Relaxed structures from a DFT study of one Re atom on free-standing pristine monolayer 1H-MoTe2

They can include metastable forms and reference structures, such as a clean host or a free molecule. Learned potentials proposed many of the starting structures, and made any amorphous part.

A slab (Mo21ReTe42, net moment 1 μB), relaxed in r2SCAN+rVV10:
64
Lattice="15.928 3.0653 0 -10.6187 12.2614 0 0 0 18" pbc="T T F"
Te -5.313 7.134 6.623
Te 8.843 7.143 6.645
Te -1.778 7.154 6.648
Te -7.085 10.215 6.646
Te -3.551 10.243 6.632
Te -0.003 10.212 6.646
Te 3.536 10.215 6.646
Te 7.059 10.204 6.634
Te 5.287 1.044 6.679
Te 3.504 4.072 6.721
Te 7.058 4.09 6.661
Te 10.634 4.095 6.673
Te 1.762 7.128 6.68
Te 5.293 7.127 6.659
Te 12.385 7.143 6.656
Te -1.755 13.297 6.651
Te 1.79 13.297 6.672
Te 5.304 13.28 6.659
Te 1.726 1.039 6.813
Te -0.009 4.042 6.817
Te 14.208 4.115 6.794
Mo 8.832 5.106 8.449
Mo -3.563 8.2 8.419
Mo 7.069 8.165 8.436
Mo 10.618 8.166 8.445
Mo -5.312 11.243 8.45
Mo -1.772 11.244 8.435
Mo 1.762 11.23 8.444
Mo 5.305 11.238 8.45
Mo 8.851 11.209 8.418
Mo 7.096 2.045 8.452
Mo 10.63 2.047 8.463
Mo 3.576 2.055 8.534
Mo 1.793 5.142 8.536
Mo 5.293 5.098 8.483
Mo -1.86 5.152 8.481
Mo 12.354 5.161 8.495
Mo -0.011 8.178 8.457
Mo 3.539 8.185 8.45
Mo -8.856 11.144 8.479
Mo 3.571 14.249 8.496
Mo 0.004 2.044 8.662
Te -5.315 7.149 10.222
Te -1.828 7.23 10.245
Te 5.31 7.162 10.249
Te 8.835 7.155 10.235
Te -7.039 10.134 10.242
Te -3.542 10.227 10.233
Te -0.013 10.225 10.242
Te 3.539 10.223 10.245
Te 7.082 10.202 10.227
Te -1.757 13.277 10.247
Te 3.547 4.096 10.324
Te 7.081 4.084 10.258
Te 10.576 4.091 10.261
Te 1.784 7.228 10.278
Te 12.346 7.176 10.297
Te 1.755 13.244 10.261
Te 5.316 13.234 10.298
Te -5.237 13.269 10.273
Te 2.039 0.779 10.448
Te 14.004 3.997 10.402
Te -0.078 4.443 10.449
Re 0.113 2.11 11.377

A slab (Mo21ReTe42, net moment 1 μB), relaxed in r2SCAN+rVV10:
64
Lattice="15.928 3.0653 0 -10.6187 12.2614 0 0 0 18" pbc="T T F"
Te -3.543 4.101 6.623
Te 10.614 4.11 6.647
Te -5.315 7.181 6.648
Te -1.78 7.208 6.632
Te 1.767 7.178 6.646
Te 5.306 7.182 6.648
Te 8.829 7.17 6.634
Te 5.275 1.039 6.722
Te -0.008 4.12 6.651
Te 3.532 4.094 6.681
Te 7.062 4.094 6.66
Te 14.156 4.111 6.657
Te 7.074 10.246 6.659
Te -3.562 10.272 6.68
Te 0.014 10.264 6.653
Te 3.559 10.263 6.671
Te -1.791 13.319 6.661
Te 1.784 13.323 6.673
Te 1.761 1.008 6.818
Te -7.122 10.267 6.813
Te 5.358 13.343 6.797
Mo 10.601 2.071 8.45
Mo 8.838 5.133 8.437
Mo 12.389 5.134 8.446
Mo -1.794 5.167 8.419
Mo -0.003 8.209 8.436
Mo 3.53 8.197 8.444
Mo 10.62 8.173 8.418
Mo -0.089 2.117 8.483
Mo 3.563 2.109 8.537
Mo 7.064 2.065 8.483
Mo 1.761 5.146 8.458
Mo 5.309 5.152 8.451
Mo -3.54 8.209 8.451
Mo 7.076 8.206 8.45
Mo 5.341 11.214 8.497
Mo 8.84 11.177 8.479
Mo -5.274 11.283 8.534
Mo -1.754 11.274 8.452
Mo 1.782 11.276 8.464
Mo 3.502 14.389 8.497
Mo -8.841 11.272 8.663
Te -3.546 4.116 10.224
Te 10.605 4.121 10.234
Te -0.058 4.197 10.245
Te -5.269 7.101 10.241
Te -1.772 7.193 10.235
Te 1.757 7.192 10.244
Te 5.309 7.19 10.244
Te 8.852 7.168 10.229
Te 0.012 10.243 10.246
Te 5.317 1.062 10.324
Te 7.079 4.128 10.25
Te 14.116 4.143 10.298
Te 3.555 4.195 10.279
Te -3.467 10.235 10.273
Te 3.525 10.211 10.262
Te 7.086 10.201 10.299
Te -1.769 13.312 10.26
Te 1.726 13.318 10.264
Te -6.81 10.008 10.449
Te 5.154 13.225 10.399
Te 1.692 1.411 10.453
Re -8.737 11.337 11.377

A slab (Mo21ReTe42, net moment 3 μB), relaxed in r2SCAN+rVV10:
64
Lattice="15.928 3.0653 0 -10.6187 12.2614 0 0 0 18" pbc="T T F"
Te 3.522 4.28 7.094
Te -5.134 7.068 7.104
Te -6.881 10.132 7.126
Te -3.374 10.127 7.084
Te 3.425 10.209 7.095
Te -3.519 4.071 7.221
Te 0.02 4.124 7.204
Te 7.028 4.114 7.22
Te 10.566 4.094 7.219
Te 14.102 4.119 7.161
Te -1.704 7.137 7.179
Te 1.76 7.218 7.206
Te 5.317 7.241 7.213
Te 8.84 7.199 7.199
Te -0.01 10.257 7.2
Te -1.842 13.293 7.183
Te 1.706 13.304 7.217
Te 5.208 13.34 7.225
Te 5.166 1.007 7.319
Te 1.715 1.073 7.276
Te 7.09 10.374 7.305
Mo 10.523 2.027 9
Mo -0.142 2.099 9
Mo 7.054 2.053 9
Mo 3.435 2.451 9
Mo -1.735 5.144 9
Mo 12.368 5.094 9
Mo 1.8 5.191 9
Mo 5.255 5.181 9
Mo 8.807 5.164 9
Mo -6.679 8.077 9
Mo -3.449 8.144 9
Mo -0.015 8.221 9
Mo 7.094 8.232 9
Mo 10.636 8.187 9
Mo 3.524 8.258 9
Mo -4.957 10.968 9
Mo 1.754 11.224 9
Mo 4.96 11.214 9
Mo -1.794 11.255 9
Re -7.31 12.048 9
Mo 7.145 12.685 9
Mo 3.423 14.418 9
Te 5.166 1.007 10.681
Te 1.715 1.073 10.724
Te 7.09 10.375 10.695
Te -3.519 4.071 10.779
Te 0.02 4.124 10.796
Te 7.028 4.114 10.779
Te 10.565 4.094 10.781
Te 14.102 4.119 10.839
Te -1.704 7.137 10.821
Te 1.76 7.218 10.793
Te 5.317 7.241 10.787
Te 8.84 7.199 10.801
Te -0.01 10.258 10.8
Te -1.842 13.293 10.817
Te 1.706 13.304 10.783
Te 5.208 13.34 10.774
Te 3.523 4.28 10.906
Te -5.134 7.068 10.896
Te -6.881 10.132 10.874
Te -3.374 10.127 10.915
Te 3.425 10.209 10.905

A slab (Mo21ReTe42, net moment 1 μB), relaxed in r2SCAN+rVV10:
64
Lattice="15.928 3.0653 0 -10.6187 12.2614 0 0 0 18" pbc="T T F"
Te 0.002 4.302 7.066
Te -6.896 10.107 7.067
Te 1.58 13.18 7.068
Te -3.513 4.089 7.196
Te 3.521 4.124 7.208
Te 7.046 4.084 7.21
Te 10.593 4.056 7.207
Te -5.275 7.108 7.199
Te 8.866 7.128 7.211
Te -1.784 7.187 7.195
Te 1.789 7.208 7.198
Te 5.32 7.182 7.21
Te -3.504 10.212 7.195
Te -0.026 10.19 7.194
Te 3.522 10.243 7.198
Te 7.117 10.214 7.208
Te -5.324 13.258 7.198
Te -1.829 13.276 7.2
Te 1.782 1.038 7.257
Te 14.135 4.091 7.258
Te 5.316 13.265 7.257
Re -0.001 0 8.999
Mo 7.035 2.025 9.001
Mo 3.589 2.084 9
Mo -0.002 2.541 8.998
Mo 5.287 5.139 9.001
Mo 8.831 5.076 9.001
Mo 12.325 5.136 9
Mo -1.744 5.161 9
Mo 1.738 5.18 9
Mo 10.656 8.148 9.001
Mo -7.006 8.165 9.001
Mo -3.54 8.182 9.001
Mo -0.008 8.173 9.001
Mo 3.542 8.221 9.001
Mo 7.113 8.178 9.001
Mo -8.418 10.993 9
Mo -5.278 11.188 9.001
Mo -1.766 11.235 9.001
Mo 1.705 11.238 9.001
Mo 5.317 11.176 9.001
Mo 3.11 14.053 9
Mo -0.047 14.248 9.001
Te 1.781 1.038 10.743
Te 14.135 4.09 10.741
Te 5.315 13.265 10.743
Te -3.513 4.089 10.805
Te 3.521 4.124 10.793
Te 7.046 4.084 10.792
Te 10.593 4.056 10.795
Te -5.275 7.107 10.803
Te 8.866 7.128 10.791
Te -1.784 7.187 10.806
Te 1.789 7.207 10.802
Te 5.32 7.181 10.791
Te -3.504 10.212 10.808
Te -0.026 10.189 10.808
Te 3.522 10.243 10.803
Te 7.117 10.215 10.794
Te -5.324 13.257 10.804
Te -1.829 13.276 10.802
Te 0.002 4.301 10.933
Te -6.897 10.107 10.933
Te 1.581 13.18 10.934

A slab (Mo21ReTe42, net moment 3 μB), relaxed in r2SCAN+rVV10:
64
Lattice="15.928 3.0653 0 -10.6187 12.2614 0 0 0 18" pbc="T T F"
Te 1.779 1.228 7.123
Te 0.026 4.249 7.098
Te 3.554 4.286 7.089
Te -3.429 10.099 7.09
Te 1.649 13.181 7.1
Te 7.066 4.05 7.196
Te 10.638 4.027 7.22
Te -5.269 7.092 7.216
Te -1.762 7.109 7.197
Te 8.895 7.102 7.218
Te 12.437 7.079 7.187
Te 1.776 7.206 7.18
Te 5.343 7.171 7.221
Te 7.101 10.149 7.162
Te -0.014 10.173 7.205
Te 3.52 10.2 7.202
Te -1.823 13.235 7.213
Te 5.287 13.161 7.222
Te 14.272 3.999 7.306
Te -7.079 10.137 7.276
Te -5.42 13.171 7.321
Mo 7.049 2.027 9
Mo 0.099 2.42 9
Mo 3.462 2.483 9
Mo 8.842 5.044 9
Mo -1.74 5.069 9
Mo 5.314 5.108 9
Mo 12.414 5.068 9
Mo 1.783 5.191 9
Mo -0.002 8.133 9
Mo 10.705 8.102 9
Mo -3.478 8.152 9
Mo 3.521 8.174 9
Mo 7.129 8.161 9
Mo -5.04 10.941 8.999
Mo 5.347 11.08 9
Mo 8.83 11.081 9
Mo -1.799 11.171 9
Mo 1.722 11.223 9
Mo -10.242 12.092 9
Re -7.407 12.161 8.999
Mo 3.311 14.002 9
Mo -0.01 14.222 9
Te 14.272 3.999 10.693
Te -7.078 10.137 10.723
Te -5.421 13.172 10.678
Te 7.066 4.05 10.804
Te 10.638 4.027 10.78
Te -5.269 7.092 10.784
Te -1.762 7.109 10.802
Te 8.895 7.102 10.782
Te 12.437 7.079 10.813
Te 1.776 7.206 10.82
Te 5.343 7.171 10.779
Te 7.101 10.15 10.838
Te -0.014 10.174 10.794
Te 3.52 10.2 10.797
Te -1.823 13.235 10.786
Te 5.287 13.161 10.778
Te 1.779 1.227 10.877
Te 0.026 4.249 10.902
Te 3.554 4.286 10.911
Te -3.429 10.1 10.91
Te 1.649 13.181 10.899
